Relaxed structures: Fm-3m Rb2PtCl6(110) on Fd-3m Lu2Ti2O7(110)

1 cell of Rb2PtCl6(110) on 1 of Lu2Ti2O7(110), with [1-10] along [1-10]; the film is strained by +1.0% and +1.0% in the plane and −0.5% along its normal. The learned potential PET-MAD placed the film on the substrate, for up to three pairs of terminations. DFT then relaxed up to 6 Å on each side of the interface, with the rest of the substrate held and the rest of the film rigid, and the same atoms of each slab alone.

The interface (36 Cl, 24 Lu, 84 O, 6 Pt, 12 Rb and 24 Ti atoms), relaxed in r2SCAN+rVV10:
186
Lattice="7.0265 0 0 0 9.937 0 0 0 56" pbc="T T F"
O 1.916 7.409 6.918
O 5.103 7.409 6.914
Ti 3.511 8.386 7.211
Lu 7.025 8.839 7.247
O 2.132 9.895 7.387
O 4.899 9.895 7.39
O 0.001 0.979 8.352
O 3.514 1.992 8.723
O 7.024 4.833 8.734
Ti 1.836 1.094 8.832
Ti 5.19 1.095 8.831
O 3.51 5.107 8.852
Lu 1.76 6.287 8.891
Lu 5.262 6.286 8.891
O 3.513 7.898 8.935
O 7.024 7.701 8.954
O 1.466 2.564 10.16
O 5.559 2.562 10.165
Lu 3.515 3.628 10.318
Ti 0 3.838 10.292
O 1.921 9.927 10.28
O 5.104 9.928 10.28
Ti 3.514 8.68 10.76
O 1.419 5.017 10.925
O 5.603 5.015 10.922
Lu 0.001 8.559 10.865
O 2.077 7.5 10.994
O 4.949 7.501 10.997
O 3.513 2.57 12.309
O 3.51 9.61 12.347
O 7.024 0.06 12.433
Lu 1.696 1.398 12.365
Lu 5.332 1.404 12.361
O 0 2.934 12.355
O 3.515 5.457 12.437
Ti 1.768 6.138 12.408
Ti 5.266 6.137 12.408
O 0.001 7.045 12.429
O 1.467 4.968 13.866
O 5.559 4.968 13.866
O 2.046 7.453 13.866
O 4.981 7.453 13.866
Ti 0 3.726 14.155
Lu 3.513 3.726 14.155
Lu 0 8.695 14.155
Ti 3.513 8.695 14.155
O 2.046 0 14.445
O 4.981 0 14.445
O 1.467 2.484 14.445
O 5.559 2.484 14.445
O 0 0.409 15.912
Ti 1.757 1.242 15.912
Ti 5.27 1.242 15.912
O 3.513 2.075 15.912
O 0 4.559 15.912
O 3.513 4.968 15.912
Lu 1.757 6.211 15.912
Lu 5.27 6.211 15.912
O 0 7.453 15.912
O 3.513 7.862 15.912
O 2.046 0 17.379
O 4.981 0 17.379
O 1.467 2.484 17.379
O 5.559 2.484 17.379
Ti 0 3.726 17.669
Lu 3.513 3.726 17.669
Lu 0 8.695 17.669
Ti 3.513 8.695 17.669
O 1.467 4.968 17.958
O 5.559 4.968 17.958
O 2.046 7.453 17.958
O 4.981 7.453 17.958
O 0 0 19.425
Lu 1.757 1.242 19.425
Lu 5.27 1.242 19.425
O 3.513 2.484 19.425
O 0 2.893 19.425
O 3.513 5.378 19.425
Ti 1.757 6.211 19.425
Ti 5.27 6.211 19.425
O 0 7.044 19.425
O 3.513 9.528 19.425
O 1.467 4.968 20.892
O 5.559 4.968 20.892
O 2.046 7.453 20.892
O 4.981 7.453 20.892
Ti 0 3.726 21.182
Lu 3.513 3.726 21.182
Lu 0 8.695 21.182
Ti 3.513 8.695 21.182
O 2.046 0 21.471
O 4.981 0 21.471
O 1.467 2.484 21.471
O 5.559 2.484 21.471
O 7.026 0.495 22.868
Ti 1.75 1.178 22.916
Ti 5.274 1.179 22.916
O 3.513 2.099 22.908
O 3.514 5.034 22.894
O 7.026 4.643 22.961
Lu 1.827 6.376 22.971
Lu 5.205 6.371 22.964
O 0.001 7.53 23.007
O 3.515 7.885 22.974
O 1.457 2.527 24.341
O 5.567 2.528 24.342
O 2.054 0.016 24.389
O 4.967 0.02 24.388
Lu 3.511 3.616 24.482
Ti -0.001 3.716 24.538
O 1.57 4.961 25.006
O 5.459 4.964 25.005
Lu 0.003 8.586 24.983
Ti 3.512 8.8 24.997
O 2.049 7.508 25.137
O 4.982 7.513 25.141
Lu 5.262 1.31 26.347
O 7.025 2.876 26.325
O 7.024 0.142 26.431
Lu 1.759 1.311 26.352
O 3.51 2.722 26.373
Ti 1.684 6.051 26.478
Ti 5.349 6.061 26.472
O 0.005 6.939 26.53
O 3.511 9.851 26.51
O 3.517 5.742 26.837
O 1.386 4.853 27.89
O 5.649 4.865 27.891
Ti 0.002 3.355 28.027
Lu 3.54 3.909 28.076
O 1.521 2.332 28.371
O 5.478 2.356 28.366
Cl 1.841 8.026 28.574
Cl 5.188 8.03 28.574
Rb 7.023 0.497 30.109
Cl 3.513 0.381 30.152
Pt 3.514 8.021 30.186
Cl 3.514 5.636 30.333
Rb 0.002 5.903 30.314
Cl 1.635 3.117 31.925
Cl 5.392 3.118 31.925
Cl 1.88 8.076 31.865
Cl 5.148 8.076 31.865
Rb 3.513 0.644 33.58
Cl 7.026 0.776 33.583
Pt 0 3.107 33.591
Cl 0.001 5.441 33.635
Rb 3.514 5.565 33.674
Cl 1.656 3.096 35.241
Cl 5.37 3.098 35.241
Cl 1.857 8.067 35.412
Cl 5.17 8.065 35.412
Cl 3.515 0.466 37.058
Rb 7.025 0.608 37.056
Rb 0.002 5.586 37.059
Cl 3.512 5.728 37.056
Pt 3.513 8.066 37.057
Cl 1.857 8.066 38.703
Cl 5.17 8.065 38.702
Cl 1.657 3.096 38.873
Cl 5.37 3.098 38.873
Rb 3.515 0.618 40.52
Cl 7.025 0.76 40.517
Pt 0 3.097 40.518
Cl 0.002 5.435 40.52
Rb 3.512 5.577 40.517
Cl 1.656 3.096 42.163
Cl 5.37 3.098 42.164
Cl 1.857 8.067 42.334
Cl 5.17 8.065 42.335
Cl 3.514 0.465 43.968
Rb 7.024 0.616 43.961
Rb 0.004 5.578 43.965
Cl 3.513 5.734 43.963
Pt 3.514 8.067 43.986
Cl 1.645 3.098 45.741
Cl 5.383 3.099 45.737
Cl 1.874 8.063 45.657
Cl 5.151 8.065 45.659
Rb 3.519 0.793 47.315
Rb 3.51 5.402 47.311
Cl 0 0.76 47.412
Pt 0.001 3.099 47.415
Cl 7.026 5.438 47.42
Cl 1.67 3.096 49.037
Cl 5.352 3.093 49.032

The strained slab of Fm-3m Rb2PtCl6(110) alone (36 Cl, 6 Pt and 12 Rb atoms), relaxed in r2SCAN+rVV10:
54
Lattice="7.0265 0 0 0 9.937 0 0 0 33.6" pbc="T T F"
Cl 1.853 8.099 6.569
Cl 5.18 8.099 6.567
Cl 3.517 0.5 8.202
Cl 3.518 5.765 8.204
Pt 3.517 8.101 8.187
Rb 0.004 0.454 8.265
Rb 0.005 5.811 8.265
Cl 1.647 3.132 9.946
Cl 5.387 3.132 9.946
Cl 1.869 8.101 9.86
Cl 5.167 8.101 9.858
Rb 3.518 0.65 11.615
Cl 0.003 0.799 11.62
Pt 0.004 3.131 11.606
Cl 0.005 5.464 11.621
Rb 3.517 5.614 11.616
Cl 1.66 3.131 13.254
Cl 5.375 3.132 13.254
Cl 1.861 8.101 13.425
Cl 5.174 8.099 13.425
Cl 3.519 0.501 15.071
Rb 0.003 0.643 15.068
Rb 0.006 5.62 15.072
Cl 3.516 5.763 15.069
Pt 3.517 8.1 15.07
Cl 1.861 8.101 16.715
Cl 5.174 8.099 16.715
Cl 1.661 3.131 16.886
Cl 5.374 3.133 16.886
Rb 3.519 0.652 18.533
Cl 0.003 0.794 18.53
Pt 0.004 3.132 18.531
Cl 0.006 5.469 18.533
Rb 3.516 5.611 18.53
Cl 1.66 3.131 20.176
Cl 5.375 3.132 20.177
Cl 1.861 8.101 20.347
Cl 5.174 8.099 20.348
Cl 3.518 0.5 21.981
Rb 0.001 0.65 21.974
Rb 0.008 5.613 21.978
Cl 3.517 5.768 21.976
Pt 3.518 8.102 21.999
Cl 5.387 3.133 23.75
Cl 1.878 8.097 23.669
Cl 5.155 8.099 23.672
Cl 1.65 3.132 23.754
Rb 3.523 0.827 25.328
Rb 3.514 5.436 25.324
Cl 0.004 0.795 25.425
Pt 0.005 3.134 25.428
Cl 0.003 5.472 25.433
Cl 1.674 3.13 27.05
Cl 5.356 3.128 27.044
